Relaxed crystal structures

Ti8Si (P6/mmm), relaxed in r2SCAN:
{"group": "P6/mmm", "cell": {"a": 4.531, "c": 16.408}, "sites": [["Ti", "1a", 0, 0, 0], ["Ti", "1b", 0, 0, 0.5], ["Ti", "2e", 0, 0, 0.1716], ["Ti", "4h", "1/3", "2/3", 0.0868], ["Ti", "4h", "1/3", "2/3", 0.2551], ["Ti", "4h", "1/3", "2/3", 0.4175], ["Si", "2e", 0, 0, 0.3363]]}

Ti8Si (Fmmm), relaxed in r2SCAN:
{"group": "Fmmm", "cell": {"a": 4.753, "b": 8.239, "c": 31.061}, "sites": [["Ti", "8h", 0, 0.3334, 0], ["Ti", "16m", 0, 0.3328, 0.0885], ["Ti", "16m", 0, 0.3389, 0.1787], ["Ti", "8i", 0, 0, 0.0444], ["Ti", "8i", 0, 0, 0.1331], ["Ti", "8i", 0, 0, 0.2199], ["Si", "8f", 0.25, 0.25, 0.25]]}

Ti8Si (Pca21), relaxed in r2SCAN:
{"group": "Pca2_1", "cell": {"a": 6.058, "b": 39.95, "c": 4.989}, "sites": [["Ti", "4a", 0.9041, 0.0143, -0.0163], ["Si", "4a", 0.2501, 0.0388, 0.2338], ["Ti", "4a", 0.597, 0.0615, -0.0167], ["Ti", "4a", 0.1011, 0.0922, -0.0156], ["Si", "4a", 0.7489, 0.1138, 0.2335], ["Ti", "4a", 0.4046, 0.1432, -0.0225], ["Ti", "4a", 0.8918, 0.1653, -0.0091], ["Ti", "4a", 0.3296, 0.2113, 0.3101], ["Ti", "4a", 0.8887, 0.2153, 0.3906], ["Ti", "4a", 0.3644, 0.2722, 0.0111], ["Ti", "4a", 0.8935, 0.2668, -0.0154], ["Ti", "4a", 0.3821, 0.3287, 0.3677], ["Ti", "4a", 0.8644, 0.3253, 0.3491], ["Ti", "4a", 0.3826, 0.3842, 0], ["Ti", "4a", 0.8686, 0.3848, 0.0141], ["Ti", "4a", 0.3744, 0.4418, 0.3588], ["Ti", "4a", 0.8756, 0.4427, 0.3601], ["Ti", "4a", 0.375, 0.4999, 0.0088]]}

Ti8Si (Cmmm), relaxed in r2SCAN:
{"group": "Cmmm", "cell": {"a": 4.75, "b": 8.257, "c": 31.05}, "sites": [["Ti", "4i", 0, 0.3334, 0], ["Ti", "8n", 0, 0.3333, 0.089], ["Ti", "8n", 0, 0.3333, 0.178], ["Ti", "8n", 0, 0.333, 0.2669], ["Ti", "8n", 0, 0.339, 0.357], ["Ti", "4j", 0, 0.1578, 0.5], ["Ti", "4k", 0, 0, 0.0445], ["Ti", "4k", 0, 0, 0.1333], ["Ti", "4k", 0, 0, 0.2221], ["Ti", "4k", 0, 0, 0.3111], ["Ti", "4k", 0, 0, 0.3984], ["Ti", "4l", 0, 0.5, 0.4576], ["Si", "8m", 0.25, 0.25, 0.4284]]}

Ti8Si (P-3m1), relaxed in r2SCAN:
{"group": "P-3m1", "cell": {"a": 4.538, "c": 16.596}, "sites": [["Ti", "1a", 0, 0, 0], ["Ti", "2c", 0, 0, 0.1574], ["Ti", "2c", 0, 0, 0.3285], ["Ti", "1b", 0, 0, 0.5], ["Si", "2d", "1/3", "2/3", 0.0817], ["Ti", "2d", "1/3", "2/3", 0.9232], ["Ti", "2d", "1/3", "2/3", 0.2405], ["Ti", "2d", "1/3", "2/3", 0.748], ["Ti", "2d", "1/3", "2/3", 0.4127], ["Ti", "2d", "1/3", "2/3", 0.5832]]}

Ti8Si (P-3m1), relaxed in r2SCAN:
{"group": "P-3m1", "cell": {"a": 4.531, "c": 66.326}, "sites": [["Ti", "1a", 0, 0, 0], ["Ti", "2c", 0, 0, 0.0396], ["Ti", "2c", 0, 0, 0.079], ["Ti", "2c", 0, 0, 0.1186], ["Ti", "2c", 0, 0, 0.1581], ["Ti", "2c", 0, 0, 0.2009], ["Ti", "2c", 0, 0, 0.2439], ["Ti", "2c", 0, 0, 0.2866], ["Ti", "2c", 0, 0, 0.3292], ["Ti", "2c", 0, 0, 0.3719], ["Ti", "2c", 0, 0, 0.4146], ["Ti", "2c", 0, 0, 0.4573], ["Ti", "1b", 0, 0, 0.5], ["Si", "2d", "1/3", "2/3", 0.0198], ["Ti", "2d", "1/3", "2/3", 0.0593], ["Si", "2d", "1/3", "2/3", 0.0989], ["Ti", "2d", "1/3", "2/3", 0.1382], ["Ti", "2d", "1/3", "2/3", 0.1819], ["Ti", "2d", "1/3", "2/3", 0.223], ["Ti", "2d", "1/3", "2/3", 0.2653], ["Ti", "2d", "1/3", "2/3", 0.3079], ["Ti", "2d", "1/3", "2/3", 0.3506], ["Ti", "2d", "1/3", "2/3", 0.3933], ["Ti", "2d", "1/3", "2/3", 0.4359], ["Ti", "2d", "1/3", "2/3", 0.4786], ["Ti", "2d", "1/3", "2/3", 0.5214], ["Ti", "2d", "1/3", "2/3", 0.5641], ["Ti", "2d", "1/3", "2/3", 0.6067], ["Ti", "2d", "1/3", "2/3", 0.6494], ["Ti", "2d", "1/3", "2/3", 0.6921], ["Ti", "2d", "1/3", "2/3", 0.7349], ["Ti", "2d", "1/3", "2/3", 0.7779], ["Ti", "2d", "1/3", "2/3", 0.8212], ["Si", "2d", "1/3", "2/3", 0.8609], ["Ti", "2d", "1/3", "2/3", 0.9008], ["Si", "2d", "1/3", "2/3", 0.9405], ["Ti", "2d", "1/3", "2/3", 0.9802]]}

Ti8Si (Cm), relaxed in r2SCAN:
{"group": "Cm", "cell": {"a": 5.004, "b": 8.806, "c": 54.522, "beta": 90.59}, "sites": [["Ti", "4b", 0, 0.3493, 0], ["Ti", "2a", 0.0009, 0, 0.0208], ["Si", "4b", 0.2528, 0.2498, 0.0387], ["Ti", "2a", 0.5051, 0, 0.0527], ["Ti", "4b", 0.5066, 0.347, 0.078], ["Ti", "2a", 0.5094, 0, 0.1023], ["Si", "4b", 0.2611, 0.25, 0.1173], ["Ti", "2a", 0.0128, 0, 0.1321], ["Ti", "4b", 0.0154, 0.3474, 0.1568], ["Ti", "2a", 0.0179, 0, 0.1813], ["Si", "4b", 0.2697, 0.25, 0.1962], ["Ti", "2a", 0.5214, 0, 0.2109], ["Ti", "4b", 0.5241, 0.3468, 0.2357], ["Ti", "2a", 0.5266, 0, 0.2598], ["Si", "4b", 0.2783, 0.2497, 0.2753], ["Ti", "2a", 0.0268, 0, 0.288], ["Ti", "4b", 0.0349, 0.3406, 0.316], ["Ti", "2a", 0.0476, 0, 0.3327], ["Ti", "2a", 0.4468, 0, 0.3649], ["Ti", "4b", 0.3674, 0.3054, 0.3646], ["Ti", "2a", 0.0556, 0, 0.4027], ["Ti", "4b", 0.0601, 0.3326, 0.4085], ["Ti", "2a", 0.3929, 0, 0.4494], ["Ti", "4b", 0.4093, 0.3391, 0.4495], ["Ti", "2a", 0.0714, 0, 0.4926], ["Ti", "4b", 0.0692, 0.3341, 0.4922], ["Ti", "2a", 0.4162, 0, 0.5351], ["Ti", "4b", 0.4121, 0.3319, 0.5349], ["Ti", "2a", 0.0773, 0, 0.5777], ["Ti", "4b", 0.0803, 0.3323, 0.5779], ["Ti", "2a", 0.4205, 0, 0.6204], ["Ti", "4b", 0.4237, 0.3344, 0.6207], ["Ti", "2a", 0.0909, 0, 0.6636], ["Ti", "4b", 0.0875, 0.3345, 0.6632], ["Ti", "2a", 0.4343, 0, 0.7063], ["Ti", "4b", 0.4309, 0.3321, 0.706], ["Ti", "2a", 0.0945, 0, 0.7487], ["Ti", "4b", 0.0997, 0.3315, 0.7491], ["Ti", "2a", 0.4394, 0, 0.7912], ["Ti", "4b", 0.4426, 0.3344, 0.7917], ["Ti", "2a", 0.1193, 0, 0.8346], ["Ti", "4b", 0.1025, 0.3392, 0.8344], ["Ti", "2a", 0.4564, 0, 0.8806], ["Ti", "4b", 0.4506, 0.3318, 0.8755], ["Ti", "2a", 0.071, 0, 0.9191], ["Ti", "4b", 0.1418, 0.3082, 0.9192], ["Ti", "2a", 0.4728, 0, 0.9541], ["Ti", "4b", 0.4883, 0.3463, 0.9662]]}

Ti8Si (R32), relaxed in r2SCAN:
{"group": "R32", "cell": {"a": 7.906, "c": 8.325}, "sites": [["Ti", "6c", 0, 0, 0.3247], ["Ti", "9d", 0.6744, 0, 0], ["Ti", "9e", 0.3382, 0, 0.5], ["Si", "3a", 0, 0, 0]]}

Ti8Si (C2/c), relaxed in r2SCAN:
{"group": "C2/c", "cell": {"a": 9.426, "b": 5.011, "c": 12.6, "beta": 92.3}, "sites": [["Ti", "8f", 0.0302, 0.2071, 0.3589], ["Ti", "8f", 0.1234, 0.3176, 0.9519], ["Ti", "8f", 0.1599, 0.1975, 0.5749], ["Ti", "8f", 0.2348, 0.4088, 0.2153], ["Si", "4e", 0, 0.705, 0.25]]}
